Relaxed structures: P63/mmc BN(0001) on C2/c ZrMo2O8(20-1)

9 cells of BN(0001) on 1 of ZrMo2O8(20-1), with [1-210] along [1-12]; the film is strained by +4.6% and +0.7% in the plane and +0.4% along its normal. The learned potential PET-MAD placed the film on the substrate, for up to three pairs of terminations. DFT then relaxed up to 6 Å on each side of the interface, with the rest of the substrate held and the rest of the film rigid, and the same atoms of each slab alone.

The interface (54 B, 14 Mo, 54 N, 56 O and 7 Zr atoms), relaxed in r2SCAN+rVV10:
185
Lattice="7.6354 0 0 -3.5977 6.7347 0 0 0 53.76" pbc="T T F"
O 0.929 1.634 7.292
O 3.979 4.65 7.84
O 0.951 5.08 8.102
O 6.562 0.326 8.579
Mo 2.72 5.354 8.756
Mo 0.837 1.684 8.968
Zr -0.742 5.107 9.19
O -0.652 3.045 9.302
O 2.068 2.796 9.39
O -2.042 6.686 9.537
O 3.27 5.142 10.476
O 0.58 5.867 10.496
O 4.703 1.836 10.908
O -0.061 1.362 10.969
O -1.761 4.481 10.967
Mo 6.156 2.631 11.216
Zr -3.094 6.199 11.699
Mo 0.744 6.066 12.291
O 2.475 0.007 12.378
O 2.492 6.571 12.584
O 0.6 4.526 12.918
O -1.344 2.558 12.985
O 4.366 4.685 13.157
O 0.554 0.717 13.708
O 2.455 2.802 13.665
O 4.185 0.552 13.859
Mo 2.316 1.175 14.093
Zr 6.149 1.076 14.507
Mo 4.445 4.477 14.921
O 3.015 5.831 15.155
O 4.871 2.706 15.306
O -1.821 5.365 15.349
O 2.537 1.204 15.857
O -0.185 1.964 15.921
O 0.575 4.537 16.429
O 5.116 0.462 16.473
O 3.375 4.071 16.623
Mo 1.944 5.426 16.858
Zr 3.838 2.092 17.271
Mo 0.036 1.992 17.685
O 5.803 2.616 17.919
O -0.103 0.366 18.113
O 1.798 2.451 18.07
O 2.024 5.217 18.621
O 3.668 0.526 18.685
O 3.893 3.292 19.237
O -1.841 5.377 19.194
O -0.111 3.127 19.388
Mo -1.98 3.751 19.622
Zr 1.853 3.651 20.036
Mo 3.747 0.317 20.45
O 2.317 1.672 20.684
O 0.575 5.282 20.834
O 5.116 1.206 20.878
O -1.783 3.786 21.38
O -0.113 0.353 21.602
O 3.099 4.443 21.566
O 0.762 3.001 21.947
O -0.957 6.632 22.155
Mo 1.158 1.223 22.251
Zr -0.511 4.639 22.833
Mo 3.219 4.372 23.336
O -2.647 4.962 23.622
O 1.431 5.045 23.564
O 3.151 2.717 23.654
O 1.039 0.918 24.025
O -0.765 3.034 24.079
O 5.289 0.926 25.047
O -0.57 5.842 24.962
O 3.18 5.349 25.221
Zr -2.582 6.183 25.41
Mo 1.288 6.066 25.496
Mo -0.393 2.703 25.817
O 1.002 3.7 26.017
O 0.183 0.992 26.419
O -1.653 3.54 26.643
O 1.19 6.146 27.171
N 1.013 0.163 29.702
N 3.557 0.165 29.744
N 6.105 0.165 29.738
B -0.244 0.915 29.712
B 2.305 0.917 29.723
B 4.849 0.915 29.732
N -0.187 2.409 29.7
N 2.358 2.409 29.71
N 4.903 2.408 29.717
B -1.444 3.161 29.713
B 1.104 3.163 29.721
B 3.649 3.16 29.71
N -1.386 4.655 29.723
N 1.159 4.652 29.75
N 3.703 4.654 29.703
B -2.641 5.404 29.72
B -0.094 5.406 29.741
B 2.446 5.407 29.729
B 0.938 0.203 33.002
B 3.483 0.201 33.002
B 6.029 0.201 33.003
N -0.317 0.955 33.002
N 2.228 0.954 33.002
N 4.774 0.953 33.003
B -0.261 2.448 33.003
B 2.285 2.447 33.002
B 4.83 2.445 33.002
N -1.516 3.2 33.002
N 1.03 3.199 33.002
N 3.576 3.198 33.002
B -1.461 4.692 33.002
B 1.085 4.692 33.002
B 3.63 4.691 33.002
N -2.716 5.445 33.001
N -0.17 5.443 33.003
N 2.376 5.443 33.003
N 0.989 0.171 36.259
N 3.534 0.171 36.259
N 6.079 0.171 36.259
B -0.266 0.924 36.259
B 2.279 0.924 36.259
B 4.824 0.924 36.259
N -0.21 2.416 36.259
N 2.335 2.416 36.259
N 4.88 2.416 36.259
B -1.465 3.169 36.259
B 1.08 3.169 36.259
B 3.625 3.169 36.259
N -1.41 4.661 36.259
N 1.135 4.661 36.259
N 3.681 4.661 36.259
B -2.664 5.413 36.259
B -0.119 5.413 36.259
B 2.426 5.413 36.259
B 0.984 0.174 39.51
B 3.53 0.174 39.51
B 6.075 0.174 39.51
N -0.27 0.927 39.509
N 2.275 0.927 39.509
N 4.82 0.927 39.509
B -0.215 2.419 39.51
B 2.33 2.419 39.51
B 4.875 2.419 39.51
N -1.47 3.171 39.509
N 1.075 3.171 39.509
N 3.621 3.171 39.509
B -1.414 4.664 39.51
B 1.131 4.664 39.51
B 3.676 4.664 39.51
N -2.669 5.416 39.509
N -0.124 5.416 39.509
N 2.421 5.416 39.509
N 0.999 0.163 42.915
N 3.544 0.163 42.915
N 6.089 0.163 42.915
B -0.256 0.915 42.914
B 2.289 0.915 42.914
B 4.834 0.915 42.914
N -0.201 2.408 42.915
N 2.345 2.408 42.915
N 4.89 2.408 42.915
B -1.455 3.16 42.914
B 1.09 3.16 42.914
B 3.635 3.16 42.914
N -1.4 4.652 42.915
N 1.145 4.652 42.915
N 3.69 4.652 42.915
B -2.655 5.405 42.914
B -0.109 5.405 42.914
B 2.436 5.405 42.914
B 0.97 0.19 46.293
B 3.515 0.19 46.293
B 6.06 0.19 46.293
N -0.284 0.942 46.296
N 2.261 0.942 46.296
N 4.806 0.942 46.296
B -0.229 2.435 46.293
B 2.316 2.435 46.293
B 4.861 2.435 46.293
N -1.484 3.187 46.296
N 1.062 3.187 46.296
N 3.607 3.187 46.296
B -1.429 4.68 46.293
B 1.117 4.68 46.293
B 3.662 4.68 46.293
N -2.683 5.432 46.296
N -0.137 5.432 46.296
N 2.408 5.432 46.296

The strained slab of P63/mmc BN(0001) alone (54 B and 54 N atoms), relaxed in r2SCAN+rVV10:
108
Lattice="7.6354 0 0 -3.5977 6.7347 0 0 0 30.24" pbc="T T F"
N 0.947 0.204 6.714
N 3.493 0.204 6.714
N 6.038 0.204 6.714
B -0.307 0.956 6.716
B 2.238 0.956 6.716
B 4.784 0.957 6.716
N -0.252 2.449 6.714
N 2.293 2.449 6.714
N 4.839 2.449 6.715
B -1.506 3.201 6.716
B 1.039 3.201 6.716
B 3.584 3.201 6.716
N -1.451 4.694 6.714
N 1.094 4.694 6.715
N 3.639 4.694 6.714
B -2.705 5.446 6.715
B -0.16 5.446 6.716
B 2.385 5.446 6.716
B 0.911 0.214 10.089
B 3.456 0.214 10.09
B 6.001 0.214 10.089
N -0.344 0.966 10.089
N 2.201 0.966 10.089
N 4.746 0.967 10.09
B -0.288 2.458 10.089
B 2.257 2.459 10.089
B 4.803 2.459 10.091
N -1.543 3.212 10.089
N 1.002 3.211 10.09
N 3.547 3.212 10.09
B -1.488 4.704 10.089
B 1.057 4.704 10.09
B 3.602 4.704 10.089
N -2.743 5.456 10.09
N -0.198 5.457 10.089
N 2.347 5.456 10.09
N 0.923 0.208 13.489
N 3.468 0.208 13.489
N 6.013 0.208 13.489
B -0.332 0.96 13.489
B 2.213 0.96 13.489
B 4.758 0.96 13.489
N -0.276 2.453 13.489
N 2.269 2.453 13.489
N 4.814 2.453 13.489
B -1.531 3.205 13.489
B 1.014 3.205 13.489
B 3.559 3.205 13.489
N -1.476 4.697 13.489
N 1.07 4.697 13.489
N 3.615 4.697 13.489
B -2.73 5.45 13.489
B -0.185 5.45 13.489
B 2.36 5.45 13.489
B 0.919 0.211 16.74
B 3.464 0.211 16.74
B 6.009 0.211 16.74
N -0.336 0.963 16.739
N 2.209 0.963 16.739
N 4.754 0.963 16.739
B -0.281 2.456 16.74
B 2.264 2.456 16.74
B 4.81 2.456 16.74
N -1.535 3.208 16.739
N 1.01 3.208 16.739
N 3.555 3.208 16.739
B -1.48 4.7 16.74
B 1.065 4.7 16.74
B 3.61 4.7 16.74
N -2.735 5.453 16.739
N -0.19 5.453 16.739
N 2.356 5.453 16.739
N 0.933 0.199 20.145
N 3.478 0.199 20.145
N 6.023 0.199 20.145
B -0.322 0.951 20.144
B 2.223 0.951 20.144
B 4.768 0.951 20.144
N -0.266 2.444 20.145
N 2.279 2.444 20.145
N 4.824 2.444 20.145
B -1.521 3.196 20.144
B 1.024 3.196 20.144
B 3.569 3.196 20.144
N -1.466 4.689 20.145
N 1.079 4.689 20.145
N 3.625 4.689 20.145
B -2.72 5.441 20.144
B -0.175 5.441 20.144
B 2.37 5.441 20.144
B 0.904 0.227 23.523
B 3.449 0.227 23.523
B 5.994 0.227 23.523
N -0.35 0.978 23.526
N 2.195 0.978 23.526
N 4.74 0.978 23.526
B -0.295 2.471 23.523
B 2.25 2.471 23.523
B 4.795 2.471 23.523
N -1.549 3.223 23.526
N 0.996 3.223 23.526
N 3.541 3.223 23.526
B -1.494 4.716 23.523
B 1.051 4.716 23.523
B 3.596 4.716 23.523
N -2.749 5.468 23.526
N -0.203 5.468 23.526
N 2.342 5.468 23.526
